Relaxed structures: R-3m Y2C(10-14) on Fm-3m LaSb(100)

4 cells of Y2C(10-14) on 5 of LaSb(100), with [04-4-1] along [01-3]; the film is strained by +1.2% and −1.1% in the plane and +0.2% along its normal. The learned potential PET-MAD placed the film on the substrate, for up to three pairs of terminations. DFT then relaxed up to 6 Å on each side of the interface, with the rest of the substrate held and the rest of the film rigid, and the same atoms of each slab alone.

The interface (20 C, 20 La, 20 Sb and 40 Y atoms), relaxed in r2SCAN+rVV10:
100
Lattice="4.6235 9.2471 0 -9.2471 4.6235 0 0 0 38.4" pbc="T T F"
Sb -0.004 0.014 7.582
Sb -4.627 4.638 7.582
Sb -0.004 4.638 7.582
Sb -4.627 9.261 7.582
Sb -0.004 9.261 7.582
La -2.312 2.329 7.743
La -6.935 6.953 7.743
La -2.312 6.953 7.743
La 2.312 6.953 7.743
La -2.312 11.577 7.743
La 0.005 0.013 10.87
Sb -2.316 2.323 10.9
La -4.619 4.637 10.87
La 0.005 4.637 10.87
Sb -6.94 6.946 10.9
Sb -2.316 6.946 10.9
Sb 2.307 6.946 10.9
La -4.619 9.26 10.87
La 0.005 9.26 10.87
Sb -2.316 11.57 10.9
La -2.326 2.324 14.121
Sb 0.002 4.648 14.114
La -6.927 6.934 14.128
La 2.302 6.945 14.132
Sb -4.64 9.257 14.128
Sb -4.625 13.859 14.079
Sb -4.625 4.625 14.178
La -2.323 6.952 14.162
Sb 0.009 9.253 14.168
La -2.303 11.552 14.175
La -9.17 4.595 17.167
La -0.053 4.66 17.236
La -4.718 9.132 17.288
Sb -2.211 2.297 17.392
Sb -7.027 6.948 17.439
La 0.041 9.381 17.368
La -4.673 4.631 17.451
Sb -2.273 6.98 17.526
Sb -2.406 11.496 17.6
Sb 2.312 6.952 17.846
Y 3.041 9.241 20.206
Y -2.555 3.369 20.262
C -4.605 4.674 20.279
Y -3.543 6.947 20.341
Y -6.727 5.967 20.441
Y -4.692 10.657 20.391
Y 1.594 4.825 20.515
C 0.908 10.285 20.533
Y -1.097 11.634 20.512
C -5.47 8.366 20.578
Y 0.119 8.027 20.655
C 2.487 7.076 20.867
Y -4.685 4.643 22.864
C -6.83 5.874 22.93
Y -5.77 8.143 22.936
Y 1.058 10.407 22.916
C 1.273 4.677 23.01
C -1.088 11.678 23.013
Y 0.226 2.448 23.079
Y -0.958 5.858 23.128
Y 2.252 6.967 23.122
C 0.043 8.128 23.07
Y -2.131 9.367 23.127
Y -3.278 12.861 23.106
Y 1.181 4.684 25.484
Y -6.911 5.839 25.484
Y 0.025 8.151 25.484
Y -1.131 11.619 25.484
C 0.162 2.409 25.596
C -0.994 5.876 25.596
C -2.15 9.344 25.596
C -3.306 12.812 25.596
Y -2.021 3.603 25.699
Y -3.177 7.071 25.699
Y 3.758 9.383 25.699
Y -4.333 10.539 25.699
Y 0.135 2.401 28.084
Y -1.021 5.868 28.084
Y -2.176 9.336 28.084
Y -3.332 12.804 28.084
C -2.049 3.599 28.179
Y -4.229 4.797 28.203
C -3.205 7.067 28.179
Y 2.707 7.109 28.203
Y -5.385 8.264 28.203
C 3.731 9.379 28.179
C -4.361 10.535 28.179
Y 1.551 10.576 28.203
Y -2.152 3.563 30.602
C -4.356 4.755 30.596
Y -3.308 7.031 30.602
C 2.58 7.067 30.596
C -5.511 8.223 30.596
Y 3.627 9.343 30.602
Y -4.464 10.499 30.602
C 1.424 10.535 30.596
Y 1.702 4.847 30.847
Y -6.389 6.003 30.847
Y 0.546 8.314 30.847
Y -0.61 11.782 30.847

The strained slab of R-3m Y2C(10-14) alone (20 C and 40 Y atoms), relaxed in r2SCAN+rVV10:
60
Lattice="4.6235 9.2471 0 -9.2471 4.6235 0 0 0 24" pbc="T T F"
Y -2.424 3.463 6.799
Y -3.58 6.93 6.799
Y 3.355 9.242 6.799
Y -4.736 10.398 6.799
C -4.484 4.703 7.015
Y 1.418 4.744 6.987
Y -6.673 5.9 6.987
C 2.451 7.015 7.015
C -5.64 8.171 7.015
Y 0.262 8.212 6.987
C 1.296 10.482 7.015
Y -0.894 11.679 6.987
Y -4.609 4.662 9.389
C 1.289 4.701 9.402
C -6.803 5.857 9.402
Y 2.327 6.974 9.389
Y -5.765 8.13 9.389
C 0.133 8.169 9.402
Y 1.171 10.441 9.389
C -1.023 11.636 9.402
Y 0.239 2.424 9.506
Y -0.917 5.892 9.506
Y -2.073 9.359 9.506
Y -3.229 12.827 9.506
Y 1.221 4.683 11.885
Y -6.87 5.839 11.885
Y 0.066 8.151 11.885
Y -1.09 11.619 11.885
C 0.202 2.408 11.997
C -0.953 5.876 11.997
C -2.109 9.344 11.997
C -3.265 12.812 11.997
Y -1.98 3.603 12.1
Y -3.136 7.071 12.1
Y 3.799 9.382 12.1
Y -4.292 10.538 12.1
Y 0.176 2.4 14.485
Y -0.98 5.868 14.485
Y -2.136 9.336 14.485
Y -3.292 12.803 14.485
C -2.008 3.599 14.58
Y -4.188 4.797 14.604
C -3.164 7.067 14.58
Y 2.747 7.108 14.604
Y -5.344 8.264 14.604
C 3.771 9.379 14.58
C -4.32 10.534 14.58
Y 1.591 10.576 14.604
Y -2.112 3.563 17.003
C -4.315 4.755 16.996
Y -3.268 7.031 17.003
C 2.62 7.067 16.996
C -5.471 8.223 16.996
Y 3.668 9.342 17.003
Y -4.423 10.498 17.003
C 1.464 10.534 16.996
Y 1.743 4.846 17.247
Y -6.349 6.002 17.247
Y 0.587 8.314 17.247
Y -0.569 11.782 17.247
